Relaxed surfaces of CdZnMgF6 (P42nm)

Miller indices refer to the conventional cell with roughly a = 4.8 Å, c = 9.6 Å. A slab's termination, or an adsorbate's site, needn't be the most stable one. Unless it was free, the lattice is the bulk crystal's, which may come from another functional.

A (110) slab (6 Cd, 36 F, 6 Mg and 6 Zn atoms), relaxed in r2SCAN:
54
Lattice="6.8237 0 0 0 9.6298 0 0 0 24.0443" pbc="T T F"
F 0 3.074 7.303
F 0 6.558 7.254
F 0 0.033 7.369
F 2.125 7.854 8.442
F 4.698 7.854 8.442
Mg 0 1.603 8.5
F 2.09 1.75 8.461
F 4.734 1.75 8.461
Cd 0 4.824 8.515
Zn 0 8.05 8.451
F 2.226 4.833 8.582
F 4.598 4.833 8.582
Cd 3.412 9.625 8.55
Zn 3.412 3.222 8.734
Mg 3.412 6.405 8.738
F 0 0.038 9.829
F 0 3.03 10.007
F 0 6.575 10.013
F 3.412 6.554 10.638
F 3.412 3.036 10.678
F 3.412 0.028 10.758
Mg 3.412 1.57 12.022
F 1.44 1.708 12.022
F 5.383 1.708 12.022
Zn 0 3.184 12.022
F 1.237 4.846 12.022
Cd 3.412 4.813 12.022
F 5.587 4.846 12.022
Mg 0 6.437 12.022
F 1.407 7.881 12.022
F 5.416 7.881 12.022
Zn 3.412 8.052 12.022
Cd 0 9.629 12.022
F 3.412 0.028 13.286
F 3.412 3.036 13.367
F 3.412 6.554 13.406
F 0 3.03 14.037
F 0 6.575 14.031
F 0 0.038 14.215
Zn 3.412 3.222 15.31
Mg 3.412 6.405 15.306
Mg 0 1.603 15.544
Cd 0 4.824 15.529
F 2.226 4.833 15.462
F 4.598 4.833 15.462
Cd 3.412 9.625 15.494
F 2.09 1.75 15.583
F 4.734 1.75 15.583
F 2.125 7.854 15.602
F 4.698 7.854 15.602
Zn 0 8.05 15.594
F 0 0.033 16.675
F 0 3.074 16.741
F 0 6.558 16.79

A (100) slab (6 Cd, 36 F, 6 Mg and 6 Zn atoms), relaxed in r2SCAN:
54
Lattice="4.8251 0 0 0 9.6298 0 0 0 28.4513" pbc="T T F"
F 0.563 1.795 7.067
F 0.603 7.857 7.135
F 0.921 4.859 7.378
Cd 4.783 0.012 8.097
Zn 0.162 3.273 8.192
Mg 0.132 6.39 8.245
F 3.892 4.844 8.969
F 3.762 1.746 9.1
F 3.762 7.844 9.085
F 1.519 0.032 9.703
F 1.435 3.064 9.705
F 1.402 6.534 9.695
Mg 2.443 1.594 10.58
Cd 2.497 4.81 10.64
Zn 2.437 8.03 10.591
F 3.342 0.024 11.417
F 3.474 3.028 11.558
F 3.497 6.559 11.582
F 1.081 1.709 12.044
F 1.052 7.883 12.071
F 0.935 4.839 12.175
Zn 0.048 3.189 13.016
Mg 0.045 6.425 13.02
Cd 0.031 9.629 13.013
F 3.963 4.837 13.849
F 3.841 1.72 14.002
F 3.866 7.872 13.982
F 1.428 6.535 14.449
F 1.454 3.057 14.47
F 1.551 0.022 14.602
Mg 2.457 1.61 15.431
Cd 2.444 4.814 15.438
Zn 2.46 8.004 15.435
F 3.348 0.024 16.277
F 3.465 3.068 16.38
F 3.493 6.523 16.407
F 1.084 1.744 16.869
F 1.062 7.843 16.894
F 0.929 4.839 17.034
Cd 0.084 9.624 17.811
Zn 0.024 3.215 17.86
Mg 0.031 6.409 17.871
F 3.932 4.847 18.749
F 3.848 7.879 18.746
F 3.815 1.719 18.756
F 1.35 3.029 19.366
F 1.35 6.561 19.352
F 1.479 0.029 19.482
Mg 2.545 1.575 20.206
Zn 2.574 8.088 20.259
Cd 2.37 4.827 20.354
F 3.333 0.044 21.073
F 3.016 3.042 21.316
F 2.975 6.609 21.385

A (101) slab (6 Cd, 36 F, 6 Mg and 6 Zn atoms), relaxed in r2SCAN with the first 18 atoms held:
54
Lattice="4.8251 0 0 0 10.771 0 0 0 26.3431" pbc="T T F"
F 0.981 3.157 11.504
F 1.432 8.543 11.504
Mg 0 1.425 11.733
Mg 2.413 6.81 11.733
F 3.28 5.006 11.799
F 3.957 10.391 11.799
F 1.408 0.897 13.043
F 1.004 6.282 13.043
Cd 0 4.289 13.168
Cd 2.413 9.675 13.168
F 3.844 2.278 13.258
F 3.393 7.664 13.258
Zn 2.413 1.762 14.6
F 1.545 3.621 14.562
Zn 0 7.147 14.6
F 0.868 9.007 14.562
F 3.821 5.382 14.839
F 3.417 10.768 14.839
F 0.632 5.18 7.074
F 1.781 10.565 7.074
F 3.839 2.062 7.307
F 3.399 7.447 7.307
Mg 4.766 3.586 7.704
Mg 2.472 8.972 7.704
Cd 2.46 1.095 8.694
Cd 4.777 6.48 8.694
F 1.388 3.037 8.79
F 1.025 8.423 8.79
F 3.702 4.522 8.994
F 3.535 9.907 8.994
F 0.954 0.409 10.247
F 1.458 5.794 10.247
Zn 2.377 3.932 10.343
Zn 0.035 9.317 10.343
F 3.449 2.16 10.462
F 3.789 7.545 10.462
F 1.012 0.991 15.867
F 1.401 6.376 15.867
Mg 2.443 4.639 16.002
Mg 4.795 10.025 16.002
F 3.358 2.834 16.113
F 3.879 8.219 16.113
F 1.121 4.037 17.305
F 1.291 9.422 17.305
F 3.858 0.135 17.524
F 3.38 5.521 17.524
Cd 0.049 2.107 17.612
Cd 2.364 7.492 17.612
Zn 0.062 5.008 18.682
Zn 2.351 10.394 18.682
F 1.497 1.201 19.012
F 0.916 6.587 19.012
F 4.201 3.396 19.271
F 3.036 8.782 19.271

A (210) slab (10 Cd, 60 F, 10 Mg and 10 Zn atoms), relaxed in r2SCAN with the first 36 atoms held:
90
Lattice="9.6298 0 0 0 10.7892 0 0 0 25.8869" pbc="T T F"
Mg 1.614 1.079 10.876
Cd 4.818 1.079 10.876
Zn 8.014 1.079 10.876
F 1.729 2.968 11.506
F 7.875 3 11.516
F 4.845 3.152 11.567
F 3.06 7.991 11.718
F 6.544 8.002 11.686
F 0.03 7.94 11.87
F 0.03 0.691 12.04
Cd 0.003 4.316 11.955
Zn 3.2 4.316 11.955
Mg 6.429 4.316 11.955
F 3.06 0.64 12.192
F 6.544 0.63 12.223
F 4.845 5.48 12.343
F 7.875 5.632 12.393
F 1.729 5.663 12.404
Mg 1.614 7.552 13.034
Cd 4.818 7.552 13.034
Zn 8.014 7.552 13.034
F 1.729 9.442 13.664
F 7.875 9.473 13.674
F 4.845 9.625 13.725
F 6.544 3.686 13.844
F 3.06 3.675 13.876
F 0.03 3.625 14.028
Cd 0.003 0 14.113
Zn 3.2 0 14.113
Mg 6.429 0 14.113
F 0.03 7.164 14.198
F 3.06 7.114 14.35
F 6.544 7.103 14.381
F 4.845 1.164 14.501
F 1.729 1.347 14.562
F 7.875 1.316 14.551
F 1.791 1.194 6.828
F 7.875 1.133 6.919
F 4.853 0.904 7.354
F 6.572 5.858 7.446
Cd 0.011 2.189 7.54
F 0.034 5.701 7.546
F 3.061 5.816 7.488
Zn 3.272 2.02 7.692
Mg 6.398 2.028 7.719
F 4.85 3.267 7.919
F 1.755 3.44 8.131
F 7.837 3.416 8.065
Mg 1.608 5.381 8.627
Cd 4.826 5.384 8.587
Zn 8.047 5.397 8.572
F 1.751 7.451 9.195
F 7.858 7.508 9.194
F 4.835 7.541 9.331
F 3.053 1.441 9.6
F 6.558 1.459 9.568
F 0.028 1.371 9.662
Zn 3.229 8.568 9.849
Cd 9.627 8.604 9.759
F 0.038 5.167 9.949
Mg 6.4 8.589 9.865
F 3.065 5.025 10.075
F 6.546 5.006 10.075
F 4.835 9.791 10.149
F 1.748 9.938 10.118
F 7.855 9.931 10.114
Mg 1.623 3.207 15.271
Cd 4.825 3.235 15.262
Zn 8.031 3.188 15.309
F 1.841 5.179 15.957
F 7.762 5.213 16.011
F 3.014 10.061 16.003
F 6.582 10.085 15.992
F 4.84 5.382 16.054
F 0.036 9.948 16.14
Cd 9.624 6.262 16.222
Zn 3.262 6.55 16.204
Mg 6.381 6.571 16.203
F 3.082 2.796 16.444
F 0.031 3.145 16.42
F 6.55 2.785 16.483
F 4.844 7.71 16.787
F 1.725 7.596 16.93
F 7.897 7.597 16.923
Mg 1.578 9.53 17.365
Zn 8.089 9.57 17.416
Cd 4.825 9.941 17.39
F 0.039 9.391 18.509
F 3.045 9.781 18.537
F 6.608 9.844 18.57
